Relaxed structures: Fe3Si on Ge(110)

The contact is strained to fit the semiconductor's face, in one or more orientations, and the learned potential PET-MAD chose the terminations. DFT then relaxed each cell, with the semiconductor's middle held.

A periodic cell with two interfaces (Fe61Ge79Si21), relaxed in r2SCAN:
161
Lattice="4.0133 5.6757 0 -8.0266 5.6757 0 -0.2511 -2.9374 40.0571" pbc="T T T"
Ge -2.007 2.838 0
Ge 2.007 2.838 0
Ge -4.013 4.257 0
Ge 0 4.257 0
Ge -2.007 8.514 0
Ge -4.013 9.932 0
Ge 0 0 2.007
Ge -2.007 1.419 2.007
Ge -4.013 5.676 2.007
Ge 0 5.676 2.007
Ge -6.02 7.095 2.007
Ge -2.007 7.095 2.007
Ge -2.007 2.838 4.013
Ge 2.007 2.838 4.013
Ge -4.013 4.257 4.013
Ge 0 4.257 4.013
Ge -2.007 8.514 4.013
Ge -4.013 9.932 4.013
Ge 0 0 6.02
Ge -2.007 1.419 6.02
Ge -4.013 5.676 6.02
Ge 0 5.676 6.02
Ge -6.02 7.095 6.02
Ge -2.007 7.095 6.02
Ge 2.013 2.85 8.029
Ge -2.009 2.861 8.003
Ge -4.025 4.23 7.981
Ge -2.019 8.506 8.008
Ge -4.003 9.928 8.002
Ge 0.002 4.274 8.076
Ge 0.007 0.034 9.963
Ge -2.023 1.422 9.982
Ge -4.007 5.633 9.963
Ge -5.973 7.099 10.029
Ge -2.018 7.077 9.99
Ge -0.022 5.652 10.166
Ge -3.951 4.299 12.016
Ge -2.108 8.494 12.005
Ge 3.65 4.679 12.145
Ge -5.532 8.138 12.223
Ge -1.911 2.337 12.264
Ge -0.257 5.155 12.658
Fe -2.426 4.251 13.822
Fe -0.791 0.713 13.858
Fe 1.776 4.39 13.902
Fe -3.636 8.452 13.854
Fe -3.249 1.34 14.012
Fe -4.298 5.963 14.032
Si -0.218 3.034 14.104
Fe -4.88 3.414 14.075
Si -1.725 6.735 14.05
Si -6.769 5.081 14.165
Fe 1.761 1.792 14.269
Fe -1.704 2.472 15.824
Fe 3.584 4.337 15.765
Fe -0.92 4.848 15.836
Si -3.606 3.972 16.02
Si 1.666 5.822 15.989
Fe -2.902 6.28 15.984
Fe -0.35 7.28 16.045
Fe -2.329 8.709 16.001
Fe 0.335 1.028 16.058
Fe 1.104 3.388 16.098
Fe -5.578 5.385 16.08
Si -4.825 7.659 16.084
Fe -0.999 0.57 17.942
Fe -2.238 4.399 17.921
Si -7.039 4.843 17.932
Fe 0.342 5.299 17.908
Fe 1.732 1.539 17.984
Fe -2.932 2.037 17.959
Si -0.357 2.897 17.978
Fe -4.951 3.463 17.984
Fe 2.439 3.918 18.003
Fe -4.215 5.829 18.003
Si -1.665 6.777 18.031
Fe -3.616 8.205 18.011
Si -2.265 0.124 19.916
Fe 0.368 1.07 19.94
Fe -4.252 1.557 19.931
Fe 1.057 3.426 19.902
Si -3.582 3.957 19.947
Fe -0.941 4.862 19.93
Fe -5.648 5.335 19.891
Fe -0.248 -1.306 19.997
Fe -1.623 2.508 19.965
Fe -6.273 2.963 19.967
Fe -2.932 6.288 20.009
Si -4.941 7.682 19.961
Fe -0.904 0.59 21.938
Fe 1.722 1.533 21.919
Fe -2.919 2.017 21.921
Si -0.242 2.967 21.903
Fe -4.912 3.433 21.896
Fe 2.364 3.896 21.891
Fe 0.406 5.336 21.864
Fe -4.333 5.786 21.9
Si -1.547 6.784 21.938
Fe -2.261 4.398 21.957
Si -6.882 4.861 21.958
Fe -3.633 8.171 21.954
Fe -0.319 -1.364 23.825
Si -2.299 0.041 23.835
Fe -3.014 6.241 23.802
Fe -6.228 2.968 23.851
Fe 1.061 3.41 23.891
Si -3.688 3.933 23.909
Fe -0.871 4.89 23.874
Fe 0.398 1.049 23.956
Fe -4.158 1.568 23.96
Fe -1.654 2.484 23.954
Fe -5.611 5.332 23.994
Si -5.039 7.638 23.987
Si -1.702 6.706 25.568
Si -7.116 4.807 25.695
Fe -1.094 0.595 25.841
Si -0.158 2.967 25.812
Fe -3.543 8.179 25.806
Fe 2.343 3.803 25.909
Fe -2.127 4.34 25.85
Fe -4.141 5.741 25.98
Ge -3.024 2.131 26.104
Fe -5.184 3.334 26.12
Fe 0.279 5.356 26.086
Fe 1.629 1.381 26.18
Ge -4.665 7.651 27.749
Ge -5.725 5.145 27.829
Ge -2.125 -0.329 27.887
Ge -2.414 5.407 27.945
Ge 0.003 1.248 27.969
Ge -4.743 1.56 27.995
Ge -0.209 2.73 29.962
Ge -2.274 4.083 30.01
Ge -4.283 8.46 30.031
Ge -4.274 2.686 30.119
Ge -6.238 4.17 30.054
Ge 1.758 4.217 30.072
Ge -0.241 1.356 32.013
Ge -2.267 5.526 32.012
Ge -6.276 5.605 32.043
Ge -4.25 6.989 32.02
Ge -2.251 -0.06 32.066
Ge -4.289 1.277 32.083
Ge -4.264 2.738 34.037
Ge -0.251 2.738 34.037
Ge -6.271 4.157 34.037
Ge -2.258 4.157 34.037
Ge 1.756 4.157 34.037
Ge -4.264 8.414 34.037
Ge -2.258 -0.1 36.044
Ge -4.264 1.319 36.044
Ge -0.251 1.319 36.044
Ge -6.271 5.576 36.044
Ge -2.258 5.576 36.044
Ge -4.264 6.995 36.044
Ge -4.264 2.738 38.05
Ge -0.251 2.738 38.05
Ge -6.271 4.157 38.05
Ge -2.258 4.157 38.05
Ge 1.756 4.157 38.05
Ge -4.264 8.414 38.05
